Relaxed structures: I4/mmm Ba4As2O(001) on Pnma Sb2S3(100)

5 cells of Ba4As2O(001) on 3 of Sb2S3(100), with [120] along [001]; the film is strained by +0.3% and −2.3% in the plane and +0.8% along its normal. The learned potential PET-MAD placed the film on the substrate, for up to three pairs of terminations. DFT then relaxed up to 6 Å on each side of the interface, with the rest of the substrate held and the rest of the film rigid, and the same atoms of each slab alone.

The interface (30 As, 60 Ba, 15 O, 72 S and 48 Sb atoms), relaxed in r2SCAN+rVV10:
225
Lattice="0 11.2201 0 -11.5166 0 0 0 0 61.44" pbc="T T F"
S -10.566 2.081 6.812
S -6.727 2.081 6.812
S -2.888 2.081 6.812
Sb -8.645 0.428 7.502
Sb -4.806 0.428 7.502
Sb -0.967 0.428 7.502
S -8.645 4.945 7.553
S -4.807 4.945 7.553
S -0.968 4.945 7.553
S -10.561 9.772 8.629
S -6.722 9.772 8.629
S -2.883 9.772 8.629
Sb -10.565 3.829 8.74
Sb -6.726 3.829 8.74
Sb -2.887 3.829 8.74
Sb -8.642 7.598 9.49
Sb -4.803 7.598 9.49
Sb -0.964 7.598 9.49
S -8.642 1.307 9.772
S -4.803 1.307 9.772
S -0.964 1.307 9.772
S -10.562 6.249 10.524
S -6.724 6.249 10.524
S -2.885 6.249 10.524
Sb -10.568 10.801 10.865
Sb -6.729 10.801 10.865
Sb -2.89 10.801 10.865
S -8.643 9.023 11.541
S -4.805 9.023 11.541
S -0.966 9.023 11.541
S -10.557 3.47 12.543
S -6.718 3.47 12.543
S -2.879 3.47 12.543
Sb -8.637 5.224 13.195
Sb -4.799 5.224 13.195
Sb -0.96 5.224 13.195
S -8.637 0.681 13.467
S -4.799 0.681 13.467
S -0.96 0.681 13.467
S -10.557 6.979 14.316
S -6.718 6.979 14.316
S -2.879 6.979 14.316
Sb -10.557 1.948 14.56
Sb -6.718 1.948 14.56
Sb -2.879 1.948 14.56
Sb -8.637 9.272 15.216
Sb -4.799 9.272 15.216
Sb -0.96 9.272 15.216
S -8.637 4.241 15.461
S -4.799 4.241 15.461
S -0.96 4.241 15.461
S -10.557 10.539 16.309
S -6.718 10.539 16.309
S -2.879 10.539 16.309
Sb -10.557 5.997 16.581
Sb -6.718 5.997 16.581
Sb -2.879 5.997 16.581
S -8.637 7.751 17.233
S -4.799 7.751 17.233
S -0.96 7.751 17.233
S -10.557 2.14 18.264
S -6.718 2.14 18.264
S -2.879 2.14 18.264
Sb -8.637 0.387 18.917
Sb -4.799 0.387 18.917
Sb -0.96 0.387 18.917
S -8.637 4.929 19.188
S -4.799 4.929 19.188
S -0.96 4.929 19.188
S -10.557 9.851 20.037
S -6.718 9.851 20.037
S -2.879 9.851 20.037
Sb -10.557 3.662 20.282
Sb -6.718 3.662 20.282
Sb -2.879 3.662 20.282
Sb -8.637 7.558 20.938
Sb -4.799 7.558 20.938
Sb -0.96 7.558 20.938
S -8.637 1.369 21.182
S -4.799 1.369 21.182
S -0.96 1.369 21.182
S -10.557 6.291 22.031
S -6.718 6.291 22.031
S -2.879 6.291 22.031
Sb -10.557 10.834 22.303
Sb -6.718 10.834 22.303
Sb -2.879 10.834 22.303
S -8.637 9.08 22.955
S -4.799 9.08 22.955
S -0.96 9.08 22.955
S -10.461 3.615 23.909
S -6.48 3.516 23.96
S -2.89 3.539 23.957
Sb -4.651 5.2 24.685
Sb -0.679 5.398 24.721
S -4.773 0.565 24.876
S -8.541 0.702 24.891
Sb -8.568 5.568 24.893
S -0.952 0.728 24.97
Sb -6.712 2.005 25.839
Sb -10.366 2.207 25.93
S -10.469 6.901 25.868
S -2.695 7.022 25.874
S -6.853 7.343 25.853
Sb -2.664 2.181 25.992
Sb -4.755 9.746 26.359
Sb -8.501 8.785 26.837
S -0.916 3.997 26.867
S -8.559 4.068 26.904
Sb -0.808 9.829 26.994
S -4.749 4.357 27.058
S -6.638 10.512 27.77
Sb -2.939 5.879 27.972
S -3.002 10.672 27.988
S -10.942 0.107 28.298
S -4.607 7.545 28.94
S -0.732 8 28.924
S -8.537 7.697 29.071
Sb -10.556 6.169 29.226
Ba -6.975 2.934 29.317
Ba -1.514 1.836 29.779
Sb -5.893 6.025 30.513
Ba -5.083 10.479 30.457
Ba -10.157 9.687 30.784
As -4.162 4.093 31.333
Ba -2.535 7.272 31.335
As -8.26 1.15 31.684
As -10.857 6.127 31.795
As -1.837 10.591 31.862
As -6.041 8.003 32.145
Ba -6.174 2.539 33.903
Ba -9.548 3.577 33.897
Ba -10.786 0.361 34.057
Ba -1.487 4.758 34.1
Ba -8.504 6.991 34.106
O -2.688 7.017 34.177
Ba -7.346 10.419 34.238
Ba -2.725 1.435 34.253
Ba -5.031 5.831 34.335
Ba -3.879 9.322 34.332
Ba -0.405 8.228 34.356
O -9.638 9.3 34.483
O -5.03 0.364 34.573
O -0.377 2.565 34.569
O -7.385 4.735 34.562
As -8.48 1.43 36.502
As -3.873 3.674 36.502
As -10.783 5.918 36.502
As -6.177 8.162 36.502
As -1.57 10.406 36.502
Ba -5.026 0.309 37.178
Ba -0.42 2.553 37.178
Ba -7.33 4.797 37.178
Ba -2.723 7.041 37.178
Ba -9.633 9.285 37.178
Ba -8.482 1.431 39.777
Ba -3.875 3.675 39.777
Ba -10.785 5.919 39.777
Ba -6.178 8.163 39.777
Ba -1.572 10.407 39.777
As -5.026 0.309 40.455
As -0.419 2.553 40.455
As -7.329 4.797 40.455
As -2.723 7.041 40.455
As -9.633 9.285 40.455
Ba -10.783 0.309 42.822
O -8.48 1.432 42.82
Ba -2.722 1.431 42.821
Ba -6.177 2.553 42.822
Ba -9.632 3.675 42.821
O -3.874 3.676 42.82
Ba -1.57 4.797 42.822
O -10.784 5.92 42.82
Ba -5.026 5.92 42.821
Ba -8.48 7.041 42.822
O -6.177 8.164 42.82
Ba -0.419 8.164 42.821
Ba -3.874 9.285 42.822
Ba -7.329 10.408 42.821
O -1.57 10.408 42.82
As -5.025 0.308 45.189
As -0.418 2.552 45.189
As -7.328 4.796 45.189
As -2.722 7.04 45.189
As -9.632 9.284 45.189
Ba -8.481 1.431 45.865
Ba -3.875 3.675 45.865
Ba -10.785 5.919 45.865
Ba -6.178 8.163 45.865
Ba -1.571 10.407 45.865
Ba -5.027 0.309 48.464
Ba -0.42 2.553 48.464
Ba -7.33 4.797 48.464
Ba -2.723 7.041 48.464
Ba -9.633 9.285 48.464
As -8.481 1.431 49.141
As -3.874 3.675 49.141
As -10.784 5.919 49.141
As -6.178 8.163 49.141
As -1.571 10.408 49.141
Ba -10.779 0.312 51.636
Ba -6.173 2.556 51.636
Ba -1.566 4.8 51.636
Ba -8.476 7.044 51.636
Ba -3.869 9.289 51.636
Ba -2.714 1.432 51.668
Ba -9.624 3.676 51.668
Ba -5.018 5.92 51.668
Ba -0.411 8.164 51.668
Ba -7.321 10.408 51.668
O -5.018 0.309 52.082
O -0.411 2.554 52.082
O -7.322 4.798 52.082
O -2.715 7.042 52.082
O -9.625 9.286 52.082
As -8.467 1.425 53.914
As -3.861 3.669 53.914
As -10.771 5.913 53.914
As -6.164 8.157 53.914
As -1.558 10.401 53.914
Ba -5.032 0.317 54.655
Ba -0.425 2.561 54.655
Ba -7.335 4.805 54.655
Ba -2.729 7.049 54.655
Ba -9.639 9.293 54.655

The strained slab of I4/mmm Ba4As2O(001) alone (30 As, 60 Ba and 15 O atoms), relaxed in r2SCAN+rVV10:
105
Lattice="0 11.2201 0 -11.5166 0 0 0 0 38.4" pbc="T T F"
Ba -5.039 0.248 7.416
Ba -0.443 2.494 7.417
Ba -7.368 4.741 7.416
Ba -2.748 6.983 7.414
Ba -9.649 9.227 7.415
As -8.501 1.367 8.109
As -3.889 3.608 8.109
As -10.799 5.852 8.107
As -6.197 8.098 8.107
As -1.591 10.342 8.107
O -5.043 0.245 9.967
O -0.439 2.49 9.969
O -7.352 4.736 9.968
O -2.743 6.979 9.964
O -9.651 9.223 9.965
Ba -5.046 5.853 10.343
Ba -0.438 8.098 10.342
Ba -7.348 10.345 10.346
Ba -10.805 0.245 10.399
Ba -2.741 1.365 10.353
Ba -6.199 2.491 10.392
Ba -9.654 3.611 10.354
Ba -1.594 4.733 10.398
Ba -8.501 6.981 10.405
Ba -3.896 9.22 10.404
As -8.5 1.368 12.884
As -3.893 3.612 12.884
As -10.803 5.856 12.884
As -6.197 8.1 12.884
As -1.59 10.344 12.884
Ba -5.046 0.247 13.56
Ba -0.44 2.491 13.56
Ba -7.35 4.735 13.56
Ba -2.743 6.979 13.56
Ba -9.653 9.223 13.56
Ba -8.502 1.369 16.159
Ba -3.895 3.613 16.159
Ba -10.805 5.857 16.159
Ba -6.198 8.101 16.159
Ba -1.592 10.345 16.159
As -5.046 0.247 16.837
As -0.439 2.491 16.837
As -7.349 4.735 16.837
As -2.743 6.979 16.837
As -9.652 9.223 16.837
Ba -10.803 0.247 19.204
O -8.5 1.37 19.202
Ba -2.742 1.369 19.203
Ba -6.197 2.491 19.204
Ba -9.652 3.614 19.203
O -3.893 3.614 19.202
Ba -1.59 4.735 19.204
O -10.803 5.858 19.202
Ba -5.046 5.857 19.203
Ba -8.5 6.979 19.204
O -6.197 8.102 19.202
Ba -0.439 8.102 19.203
Ba -3.893 9.223 19.204
Ba -7.349 10.346 19.203
O -1.59 10.346 19.202
As -5.045 0.246 21.571
As -0.438 2.49 21.571
As -7.348 4.734 21.571
As -2.742 6.978 21.571
As -9.652 9.222 21.571
Ba -8.501 1.369 22.247
Ba -3.895 3.613 22.247
Ba -10.805 5.857 22.247
Ba -6.198 8.101 22.247
Ba -1.591 10.345 22.247
Ba -5.047 0.247 24.846
Ba -0.44 2.491 24.846
Ba -7.35 4.735 24.846
Ba -2.743 6.979 24.846
Ba -9.653 9.223 24.846
As -8.501 1.369 25.523
As -3.894 3.613 25.523
As -10.804 5.857 25.523
As -6.198 8.101 25.523
As -1.591 10.345 25.523
Ba -10.799 0.25 28.017
Ba -2.734 1.37 28.05
Ba -6.193 2.494 28.017
Ba -9.644 3.614 28.05
Ba -1.586 4.738 28.017
Ba -5.038 5.858 28.05
Ba -8.496 6.982 28.017
Ba -0.431 8.102 28.05
Ba -3.889 9.226 28.017
Ba -7.341 10.346 28.05
O -5.038 0.247 28.464
O -0.431 2.491 28.464
O -7.341 4.736 28.464
O -2.735 6.98 28.464
O -9.645 9.224 28.464
As -8.487 1.363 30.296
As -3.881 3.607 30.296
As -10.791 5.851 30.296
As -6.184 8.095 30.296
As -1.577 10.339 30.296
Ba -5.052 0.255 31.037
Ba -0.445 2.499 31.037
Ba -7.355 4.743 31.037
Ba -2.749 6.987 31.037
Ba -9.659 9.231 31.037
